Relaxed surfaces of Zr19C16As4 (R-3m)

Miller indices refer to the conventional cell with roughly a = 3.4 Å, c = 168.1 Å. A slab's termination, or an adsorbate's site, needn't be the most stable one. Unless it was free, the lattice is the bulk crystal's, which may come from another functional.

A (0001) slab (4 As, 16 C and 19 Zr atoms), relaxed in RPBE:
39
Lattice="3.3873 0 0 -1.6937 2.9335 0 0 0 69.8942" pbc="T T F"
As 0 0 7.415
Zr 1.694 0.978 9.603
C 0 1.956 10.799
Zr 0 0 12.27
C 1.694 0.978 13.559
Zr 0 1.956 14.946
C 0 0 16.288
Zr 1.694 0.978 17.627
C 0 1.956 19.015
Zr 0 0 20.302
C 1.694 0.978 21.767
Zr 0 1.956 22.96
As 0 0 24.94
Zr 0 1.956 26.922
C 1.694 0.978 28.113
Zr 0 0 29.582
C 0 1.956 30.865
Zr 1.694 0.978 32.26
C 0 0 33.588
Zr 0 1.956 34.947
C 1.694 0.978 36.306
Zr 0 0 37.634
C 0 1.956 39.029
Zr 1.694 0.978 40.312
C 0 0 41.781
Zr 0 1.956 42.972
As 1.694 0.978 44.954
Zr 0 1.956 46.934
C 0 0 48.127
Zr 1.694 0.978 49.592
C 0 1.956 50.879
Zr 0 0 52.268
C 1.694 0.978 53.607
Zr 0 1.956 54.949
C 0 0 56.335
Zr 1.694 0.978 57.624
C 0 1.956 59.095
Zr 0 0 60.291
As 1.694 0.978 62.479

A (0001) slab with O added as an adsorbate (12 As, 48 C, 1 O and 57 Zr atoms), relaxed in RPBE with the first 108 atoms held:
118
Lattice="0 5.867 0 -5.081 2.9335 0 0 0 69.8942" pbc="T T F"
As 0 0 6.165
As -1.694 2.933 6.165
As -3.387 5.867 6.165
Zr -1.694 0.978 8.353
Zr -3.387 3.911 8.353
Zr 0 3.911 8.353
C -3.387 1.956 9.549
C 0 1.956 9.549
C -1.694 4.889 9.549
Zr 0 0 11.02
Zr -1.694 2.933 11.02
Zr -3.387 5.867 11.02
C -1.694 0.978 12.309
C -3.387 3.911 12.309
C 0 3.911 12.309
Zr -3.387 1.956 13.696
Zr 0 1.956 13.696
Zr -1.694 4.889 13.696
C 0 0 15.038
C -1.694 2.933 15.038
C -3.387 5.867 15.038
Zr -1.694 0.978 16.377
Zr -3.387 3.911 16.377
Zr 0 3.911 16.377
C -3.387 1.956 17.765
C 0 1.956 17.765
C -1.694 4.889 17.765
Zr 0 0 19.052
Zr -1.694 2.933 19.052
Zr -3.387 5.867 19.052
C -1.694 0.978 20.517
C -3.387 3.911 20.517
C 0 3.911 20.517
Zr -3.387 1.956 21.71
Zr 0 1.956 21.71
Zr -1.694 4.889 21.71
As 0 0 23.69
As -1.694 2.933 23.69
As -3.387 5.867 23.69
Zr -3.387 1.956 25.672
Zr 0 1.956 25.672
Zr -1.694 4.889 25.672
C -1.694 0.978 26.863
C -3.387 3.911 26.863
C 0 3.911 26.863
Zr 0 0 28.332
Zr -1.694 2.933 28.332
Zr -3.387 5.867 28.332
C -3.387 1.956 29.615
C 0 1.956 29.615
C -1.694 4.889 29.615
Zr -1.694 0.978 31.01
Zr -3.387 3.911 31.01
Zr 0 3.911 31.01
C 0 0 32.338
C -1.694 2.933 32.338
C -3.387 5.867 32.338
Zr -3.387 1.956 33.697
Zr 0 1.956 33.697
Zr -1.694 4.889 33.697
C -1.694 0.978 35.056
C -3.387 3.911 35.056
C 0 3.911 35.056
Zr 0 0 36.384
Zr -1.694 2.933 36.384
Zr -3.387 5.867 36.384
C -3.387 1.956 37.779
C 0 1.956 37.779
C -1.694 4.889 37.779
Zr -1.694 0.978 39.062
Zr -3.387 3.911 39.062
Zr 0 3.911 39.062
C 0 0 40.531
C -1.694 2.933 40.531
C -3.387 5.867 40.531
Zr -3.387 1.956 41.722
Zr 0 1.956 41.722
Zr -1.694 4.889 41.722
As -1.694 0.978 43.704
As -3.387 3.911 43.704
As 0 3.911 43.704
Zr -3.387 1.956 45.684
Zr 0 1.956 45.684
Zr -1.694 4.889 45.684
C 0 0 46.877
C -1.694 2.933 46.877
C -3.387 5.867 46.877
Zr -1.694 0.978 48.342
Zr -3.387 3.911 48.342
Zr 0 3.911 48.342
C -3.387 1.956 49.629
C 0 1.956 49.629
C -1.694 4.889 49.629
Zr 0 0 51.018
Zr -1.694 2.933 51.018
Zr -3.387 5.867 51.018
C -1.694 0.978 52.357
C -3.387 3.911 52.357
C 0 3.911 52.357
Zr -3.387 1.956 53.699
Zr 0 1.956 53.699
Zr -1.694 4.889 53.699
C 0 0 55.085
C -1.694 2.933 55.085
C -3.387 5.867 55.085
Zr -1.694 0.978 56.374
Zr -3.387 3.911 56.374
Zr 0 3.911 56.374
C -3.389 1.956 57.834
C 0 1.954 57.834
C -1.692 4.89 57.834
Zr -1.694 2.933 59.013
Zr -3.387 5.867 59.013
Zr 0 0 59.112
O 0 0 61.228
As -1.892 1.092 61.242
As 0 3.683 61.242
As -3.189 4.026 61.242

A (0001) slab (12 As, 48 C and 57 Zr atoms), relaxed in RPBE with the first 108 atoms held:
117
Lattice="0 5.867 0 -5.081 2.9335 0 0 0 69.8942" pbc="T T F"
As 0 0 6.165
As -1.694 2.933 6.165
As -3.387 5.867 6.165
Zr -1.694 0.978 8.353
Zr -3.387 3.911 8.353
Zr 0 3.911 8.353
C -3.387 1.956 9.549
C 0 1.956 9.549
C -1.694 4.889 9.549
Zr 0 0 11.02
Zr -1.694 2.933 11.02
Zr -3.387 5.867 11.02
C -1.694 0.978 12.309
C -3.387 3.911 12.309
C 0 3.911 12.309
Zr -3.387 1.956 13.696
Zr 0 1.956 13.696
Zr -1.694 4.889 13.696
C 0 0 15.038
C -1.694 2.933 15.038
C -3.387 5.867 15.038
Zr -1.694 0.978 16.377
Zr -3.387 3.911 16.377
Zr 0 3.911 16.377
C -3.387 1.956 17.765
C 0 1.956 17.765
C -1.694 4.889 17.765
Zr 0 0 19.052
Zr -1.694 2.933 19.052
Zr -3.387 5.867 19.052
C -1.694 0.978 20.517
C -3.387 3.911 20.517
C 0 3.911 20.517
Zr -3.387 1.956 21.71
Zr 0 1.956 21.71
Zr -1.694 4.889 21.71
As 0 0 23.69
As -1.694 2.933 23.69
As -3.387 5.867 23.69
Zr -3.387 1.956 25.672
Zr 0 1.956 25.672
Zr -1.694 4.889 25.672
C -1.694 0.978 26.863
C -3.387 3.911 26.863
C 0 3.911 26.863
Zr 0 0 28.332
Zr -1.694 2.933 28.332
Zr -3.387 5.867 28.332
C -3.387 1.956 29.615
C 0 1.956 29.615
C -1.694 4.889 29.615
Zr -1.694 0.978 31.01
Zr -3.387 3.911 31.01
Zr 0 3.911 31.01
C 0 0 32.338
C -1.694 2.933 32.338
C -3.387 5.867 32.338
Zr -3.387 1.956 33.697
Zr 0 1.956 33.697
Zr -1.694 4.889 33.697
C -1.694 0.978 35.056
C -3.387 3.911 35.056
C 0 3.911 35.056
Zr 0 0 36.384
Zr -1.694 2.933 36.384
Zr -3.387 5.867 36.384
C -3.387 1.956 37.779
C 0 1.956 37.779
C -1.694 4.889 37.779
Zr -1.694 0.978 39.062
Zr -3.387 3.911 39.062
Zr 0 3.911 39.062
C 0 0 40.531
C -1.694 2.933 40.531
C -3.387 5.867 40.531
Zr -3.387 1.956 41.722
Zr 0 1.956 41.722
Zr -1.694 4.889 41.722
As -1.694 0.978 43.704
As -3.387 3.911 43.704
As 0 3.911 43.704
Zr -3.387 1.956 45.684
Zr 0 1.956 45.684
Zr -1.694 4.889 45.684
C 0 0 46.877
C -1.694 2.933 46.877
C -3.387 5.867 46.877
Zr -1.694 0.978 48.342
Zr -3.387 3.911 48.342
Zr 0 3.911 48.342
C -3.387 1.956 49.629
C 0 1.956 49.629
C -1.694 4.889 49.629
Zr 0 0 51.018
Zr -1.694 2.933 51.018
Zr -3.387 5.867 51.018
C -1.694 0.978 52.357
C -3.387 3.911 52.357
C 0 3.911 52.357
Zr -3.387 1.956 53.699
Zr 0 1.956 53.699
Zr -1.694 4.889 53.699
C 0 0 55.085
C -1.694 2.933 55.085
C -3.387 5.867 55.085
Zr -1.694 0.978 56.374
Zr -3.387 3.911 56.374
Zr 0 3.911 56.374
C 0 1.933 57.85
C -3.407 1.967 57.85
C -1.674 4.9 57.85
Zr -1.694 2.933 59.013
Zr -3.387 5.867 59.013
Zr 0 0 59.099
As -1.935 1.117 61.239
As 0 3.633 61.239
As -3.146 4.051 61.239
